Relaxed structures: Fm-3m SrF2(111) on Fm-3m NaBr(100)

6 cells of SrF2(111) on 5 of NaBr(100), with [10-1] along [011]; the film is strained by +2.0% and −1.8% in the plane and +0.1% along its normal. The learned potential PET-MAD placed the film on the substrate, for up to three pairs of terminations. DFT then relaxed up to 6 Å on each side of the interface, with the rest of the substrate held and the rest of the film rigid, and the same atoms of each slab alone.

The interface (35 Br, 72 F, 35 Na and 36 Sr atoms), relaxed in r2SCAN+rVV10:
178
Lattice="4.165 0 0 0 20.8248 0 0 0 51.84" pbc="T T F"
Br 2.084 2.077 6.655
Br 2.084 6.242 6.655
Br 2.084 10.407 6.655
Br 2.084 14.572 6.655
Br 2.084 18.737 6.655
Na 0.003 4.162 6.784
Na 0.003 8.327 6.784
Na 0.003 12.492 6.784
Na 0.003 16.657 6.784
Na 0.003 20.822 6.784
Na 2.091 2.085 9.646
Na 2.091 6.25 9.646
Na 2.091 10.415 9.646
Na 2.091 14.58 9.646
Na 2.091 18.745 9.646
Br 0 4.162 9.683
Br 0 8.327 9.683
Br 0 12.492 9.683
Br 0 16.657 9.683
Br 0 20.822 9.683
Na 0 0 12.616
Br 2.083 2.083 12.616
Na 0 4.165 12.616
Br 2.083 6.247 12.616
Na 0 8.33 12.616
Br 2.083 10.412 12.616
Na 0 12.495 12.616
Br 2.083 14.577 12.616
Na 0 16.66 12.616
Br 2.083 18.742 12.616
Br 0 0 15.56
Na 2.083 2.083 15.56
Br 0 4.165 15.56
Na 2.083 6.247 15.56
Br 0 8.33 15.56
Na 2.083 10.412 15.56
Br 0 12.495 15.56
Na 2.083 14.577 15.56
Br 0 16.66 15.56
Na 2.083 18.742 15.56
Na 0 0 18.506
Br 2.083 2.083 18.506
Na 0 4.165 18.506
Br 2.083 6.247 18.506
Na 0 8.33 18.506
Br 2.083 10.412 18.506
Na 0 12.495 18.506
Br 2.083 14.577 18.506
Na 0 16.66 18.506
Br 2.083 18.742 18.506
Na 2.085 6.284 21.437
Na 2.066 10.414 21.428
Na 2.063 14.54 21.445
Br 4.148 20.816 21.43
Na 2.064 2.125 21.483
Br 4.157 4.206 21.487
Br 0.001 8.361 21.451
Br 4.138 12.479 21.455
Br 4.157 16.615 21.479
Na 2.075 18.703 21.458
Na 0.062 20.758 24.279
Br 1.917 2.128 24.42
Br 2.197 6.418 24.367
Na 4.085 8.457 24.436
Br 2.011 10.442 24.393
Na 0.032 12.424 24.425
Br 1.999 14.44 24.413
Na 3.976 16.472 24.441
Br 2.158 18.655 24.406
Na 0.104 4.393 24.5
F 0.722 5.172 26.75
F 3.28 8.8 26.766
F 0.782 12.415 26.763
F 3.247 16.023 26.801
F 0.875 19.415 27.085
F 3.131 1.907 27.212
Sr 3.011 6.507 27.627
Sr 1.043 10.065 27.611
Sr 2.988 13.619 27.62
Sr 1.069 17.089 27.741
Sr 1.016 3.016 27.799
Sr 2.995 20.453 27.861
F 0.998 7.673 28.456
F 3.051 11.223 28.46
F 0.968 14.712 28.5
F 3.005 4.28 28.6
F 3.095 18.116 28.63
F 0.961 0.742 28.69
F 0.977 10.08 30.116
F 3.045 13.561 30.129
F 0.962 3.146 30.25
F 3.06 6.634 30.156
F 0.994 17.015 30.211
F 3.044 20.477 30.292
Sr 3.051 4.289 31.041
Sr 0.973 7.743 30.994
Sr 3.058 11.221 30.993
Sr 0.966 14.695 31.017
Sr 0.964 0.816 31.087
Sr 3.067 18.162 31.071
F 3.054 1.952 31.868
F 0.972 5.422 31.868
F 3.054 8.893 31.868
F 0.972 12.364 31.868
F 3.054 15.835 31.868
F 0.972 19.306 31.868
F 0.972 0.831 33.533
F 3.055 4.301 33.533
F 0.972 7.772 33.533
F 3.055 11.243 33.533
F 0.972 14.714 33.533
F 3.055 18.184 33.533
Sr 3.054 1.97 34.369
Sr 0.972 5.441 34.369
Sr 3.054 8.912 34.369
Sr 0.972 12.382 34.369
Sr 3.054 15.853 34.369
Sr 0.972 19.324 34.369
F 0.972 3.109 35.205
F 3.054 6.579 35.205
F 0.972 10.05 35.205
F 3.054 13.521 35.205
F 0.972 16.992 35.205
F 3.054 20.462 35.205
F 3.055 1.988 36.87
F 0.972 5.458 36.87
F 3.055 8.929 36.87
F 0.972 12.4 36.87
F 3.055 15.871 36.87
F 0.972 19.341 36.87
Sr 0.972 3.127 37.706
Sr 3.054 6.598 37.706
Sr 0.972 10.069 37.706
Sr 3.054 13.539 37.706
Sr 0.972 17.01 37.706
Sr 3.054 20.481 37.706
F 0.972 0.795 38.541
F 3.054 4.266 38.541
F 0.972 7.736 38.541
F 3.054 11.207 38.541
F 0.972 14.678 38.541
F 3.054 18.149 38.541
F 0.972 3.144 40.207
F 3.055 6.615 40.207
F 0.972 10.086 40.207
F 3.055 13.557 40.207
F 0.972 17.028 40.207
F 3.055 20.498 40.207
Sr 0.969 0.813 41.045
Sr 3.051 4.283 41.045
Sr 0.969 7.754 41.045
Sr 3.051 11.225 41.045
Sr 0.969 14.696 41.045
Sr 3.051 18.167 41.045
F 3.055 1.952 41.885
F 0.973 5.423 41.885
F 3.055 8.894 41.885
F 0.973 12.364 41.885
F 3.055 15.835 41.885
F 0.973 19.306 41.885
F 0.975 0.84 43.52
F 3.058 4.311 43.52
F 0.975 7.782 43.52
F 3.058 11.253 43.52
F 0.975 14.723 43.52
F 3.058 18.194 43.52
Sr 3.057 1.98 44.361
Sr 0.974 5.451 44.361
Sr 3.057 8.922 44.361
Sr 0.974 12.392 44.361
Sr 3.057 15.863 44.361
Sr 0.974 19.334 44.361
F 0.976 3.13 45.177
F 3.059 6.6 45.177
F 0.976 10.071 45.177
F 3.059 13.542 45.177
F 0.976 17.013 45.177
F 3.059 20.484 45.177

The strained slab of Fm-3m SrF2(111) alone (72 F and 36 Sr atoms), relaxed in r2SCAN+rVV10:
108
Lattice="4.165 0 0 0 20.8248 0 0 0 32" pbc="T T F"
F 3.052 1.965 6.862
F 0.968 5.435 6.859
F 3.053 8.905 6.865
F 0.969 12.375 6.863
F 3.052 15.845 6.862
F 0.969 19.317 6.863
Sr 0.969 3.112 7.678
Sr 3.049 6.582 7.678
Sr 0.967 10.053 7.679
Sr 3.049 13.524 7.679
Sr 0.967 16.995 7.678
Sr 3.047 20.466 7.679
F 0.969 0.78 8.519
F 3.052 4.251 8.518
F 0.969 7.723 8.518
F 3.051 11.194 8.52
F 0.97 14.664 8.518
F 3.05 18.134 8.519
F 0.969 3.142 10.152
F 3.05 6.614 10.153
F 0.968 10.085 10.153
F 3.05 13.556 10.153
F 0.969 17.026 10.153
F 3.05 20.496 10.152
Sr 0.965 0.811 10.995
Sr 3.049 4.282 10.995
Sr 0.966 7.752 10.995
Sr 3.048 11.223 10.996
Sr 0.966 14.694 10.995
Sr 3.049 18.164 10.995
F 3.049 1.95 11.832
F 0.967 5.421 11.832
F 3.049 8.892 11.832
F 0.967 12.363 11.832
F 3.049 15.833 11.832
F 0.967 19.304 11.832
F 0.967 0.829 13.497
F 3.05 4.3 13.497
F 0.967 7.771 13.497
F 3.05 11.242 13.497
F 0.967 14.712 13.497
F 3.05 18.183 13.497
Sr 3.049 1.969 14.333
Sr 0.967 5.44 14.333
Sr 3.049 8.91 14.333
Sr 0.967 12.381 14.333
Sr 3.049 15.852 14.333
Sr 0.967 19.323 14.333
F 0.967 3.107 15.168
F 3.049 6.578 15.168
F 0.967 10.049 15.168
F 3.049 13.52 15.168
F 0.967 16.99 15.168
F 3.049 20.461 15.168
F 3.05 1.986 16.834
F 0.967 5.457 16.834
F 3.05 8.928 16.834
F 0.967 12.399 16.834
F 3.05 15.869 16.834
F 0.967 19.34 16.834
Sr 0.967 3.126 17.67
Sr 3.049 6.596 17.67
Sr 0.967 10.067 17.67
Sr 3.049 13.538 17.67
Sr 0.967 17.009 17.67
Sr 3.049 20.48 17.67
F 0.967 0.793 18.505
F 3.049 4.264 18.505
F 0.967 7.735 18.505
F 3.049 11.206 18.505
F 0.967 14.676 18.505
F 3.049 18.147 18.505
F 0.967 3.143 20.171
F 3.05 6.614 20.171
F 0.967 10.085 20.171
F 3.05 13.555 20.171
F 0.967 17.026 20.171
F 3.05 20.497 20.171
Sr 0.964 0.811 21.009
Sr 3.046 4.282 21.009
Sr 0.964 7.753 21.009
Sr 3.046 11.224 21.009
Sr 0.964 14.694 21.009
Sr 3.046 18.165 21.009
F 3.05 1.951 21.849
F 0.968 5.421 21.849
F 3.05 8.892 21.849
F 0.968 12.363 21.849
F 3.05 15.834 21.849
F 0.968 19.305 21.849
F 0.97 0.839 23.484
F 3.053 4.31 23.484
F 0.97 7.78 23.484
F 3.053 11.251 23.484
F 0.97 14.722 23.484
F 3.053 18.193 23.484
Sr 3.051 1.979 24.325
Sr 0.969 5.449 24.325
Sr 3.051 8.92 24.325
Sr 0.969 12.391 24.325
Sr 3.051 15.862 24.325
Sr 0.969 19.333 24.325
F 0.971 3.128 25.141
F 3.054 6.599 25.141
F 0.971 10.07 25.141
F 3.054 13.541 25.141
F 0.971 17.011 25.141
F 3.054 20.482 25.141
